Relaxed surfaces of Ta4MoC4 (I4/m)

Miller indices refer to the conventional cell with roughly a = 7.0 Å, c = 4.5 Å. A slab's termination, or an adsorbate's site, needn't be the most stable one. Unless it was free, the lattice is the bulk crystal's, which may come from another functional.

A (001) slab (16 C, 4 Mo and 16 Ta atoms), relaxed in r2SCAN:
36
Lattice="6.9397 0 0 0 6.9397 0 0 0 21.5694" pbc="T T F"
C 4.841 0.723 7.367
C 0.723 2.099 7.367
C 6.216 4.841 7.367
C 2.099 6.216 7.367
Mo 0 0 7.582
Ta 2.706 1.293 7.576
Ta 5.646 2.706 7.576
Ta 1.293 4.233 7.576
Ta 4.233 5.646 7.576
Ta 4.869 0.717 9.716
C 2.804 1.377 9.652
Ta 0.717 2.07 9.716
C 5.563 2.804 9.652
Mo 3.47 3.47 9.705
C 1.377 4.136 9.652
Ta 6.223 4.869 9.716
C 4.136 5.563 9.652
Ta 2.07 6.223 9.716
Mo 0 0 11.864
C 4.847 0.666 11.917
Ta 2.753 1.399 11.853
C 0.666 2.093 11.917
Ta 5.54 2.753 11.853
Ta 1.399 4.187 11.853
C 6.274 4.847 11.917
Ta 4.187 5.54 11.853
C 2.093 6.274 11.917
Ta 4.763 0.763 13.993
Ta 0.763 2.177 13.993
Mo 3.47 3.47 13.987
Ta 6.176 4.763 13.993
Ta 2.177 6.176 13.993
C 2.746 1.371 14.202
C 5.569 2.746 14.202
C 1.371 4.193 14.202
C 4.193 5.569 14.202

A (001) slab with H added as an adsorbate (16 C, 1 H, 4 Mo and 16 Ta atoms), relaxed in r2SCAN with the first 18 atoms held:
37
Lattice="6.9397 0 0 0 6.9397 0 0 0 21.5694" pbc="T T F"
C 4.841 0.723 6.117
C 0.723 2.099 6.117
C 6.216 4.841 6.117
C 2.099 6.216 6.117
Mo 0 0 6.332
Ta 2.706 1.293 6.326
Ta 5.646 2.706 6.326
Ta 1.293 4.233 6.326
Ta 4.233 5.646 6.326
C 2.804 1.377 8.402
C 5.563 2.804 8.402
C 1.377 4.136 8.402
C 4.136 5.563 8.402
Ta 4.869 0.717 8.466
Ta 0.717 2.07 8.466
Mo 3.47 3.47 8.455
Ta 6.223 4.869 8.466
Ta 2.07 6.223 8.466
Mo 0 0 10.627
Ta 2.756 1.402 10.598
Ta 5.538 2.756 10.598
Ta 1.402 4.184 10.598
Ta 4.184 5.538 10.598
C 4.846 0.664 10.664
C 0.664 2.094 10.664
C 6.275 4.846 10.664
C 2.094 6.275 10.664
H 0 0 12.748
Ta 4.761 0.76 12.735
Ta 0.76 2.179 12.735
Mo 3.47 3.47 12.734
Ta 6.18 4.761 12.735
Ta 2.179 6.18 12.735
C 2.743 1.378 12.95
C 5.562 2.743 12.95
C 1.378 4.197 12.95
C 4.197 5.562 12.95

A (001) slab with H added as an adsorbate (16 C, 1 H, 4 Mo and 16 Ta atoms), relaxed in r2SCAN with the first 18 atoms held:
37
Lattice="6.9397 0 0 0 6.9397 0 0 0 21.5694" pbc="T T F"
C 4.841 0.723 6.117
C 0.723 2.099 6.117
C 6.216 4.841 6.117
C 2.099 6.216 6.117
Mo 0 0 6.332
Ta 2.706 1.293 6.326
Ta 5.646 2.706 6.326
Ta 1.293 4.233 6.326
Ta 4.233 5.646 6.326
C 2.804 1.377 8.402
C 5.563 2.804 8.402
C 1.377 4.136 8.402
C 4.136 5.563 8.402
Ta 4.869 0.717 8.466
Ta 0.717 2.07 8.466
Mo 3.47 3.47 8.455
Ta 6.223 4.869 8.466
Ta 2.07 6.223 8.466
Mo -0.001 0.002 10.595
Ta 2.757 1.394 10.597
Ta 5.54 2.76 10.605
Ta 1.4 4.184 10.59
Ta 4.188 5.534 10.603
C 4.848 0.666 10.669
C 0.667 2.095 10.664
C 6.277 4.856 10.679
C 2.09 6.269 10.674
Ta 4.743 0.747 12.738
Ta 0.766 2.172 12.726
Mo 3.506 3.469 12.718
Ta 2.136 6.165 12.749
Ta 6.216 4.796 12.763
C 2.751 1.373 12.935
C 1.41 4.141 12.903
C 5.581 2.735 12.961
C 4.199 5.567 12.954
H 0.241 6.452 13.519

A (001) slab with H added as an adsorbate (16 C, 1 H, 4 Mo and 16 Ta atoms), relaxed in r2SCAN with the first 18 atoms held:
37
Lattice="6.9397 0 0 0 6.9397 0 0 0 21.5694" pbc="T T F"
C 4.841 0.723 6.117
C 0.723 2.099 6.117
C 6.216 4.841 6.117
C 2.099 6.216 6.117
Mo 0 0 6.332
Ta 2.706 1.293 6.326
Ta 5.646 2.706 6.326
Ta 1.293 4.233 6.326
Ta 4.233 5.646 6.326
C 2.804 1.377 8.402
C 5.563 2.804 8.402
C 1.377 4.136 8.402
C 4.136 5.563 8.402
Ta 4.869 0.717 8.466
Ta 0.717 2.07 8.466
Mo 3.47 3.47 8.455
Ta 6.223 4.869 8.466
Ta 2.07 6.223 8.466
Mo 0 0 10.609
Ta 2.738 1.375 10.602
Ta 5.565 2.738 10.602
Ta 1.375 4.202 10.602
Ta 4.202 5.565 10.602
C 4.847 0.674 10.666
C 0.674 2.093 10.666
C 6.266 4.847 10.666
C 2.093 6.266 10.666
Ta 4.762 0.765 12.748
Ta 0.765 2.179 12.748
Ta 6.175 4.762 12.748
Ta 2.178 6.175 12.748
Mo 3.47 3.47 12.8
C 2.743 1.358 12.953
C 5.582 2.744 12.953
C 1.357 4.197 12.953
C 4.197 5.583 12.953
H 3.471 3.472 14.511
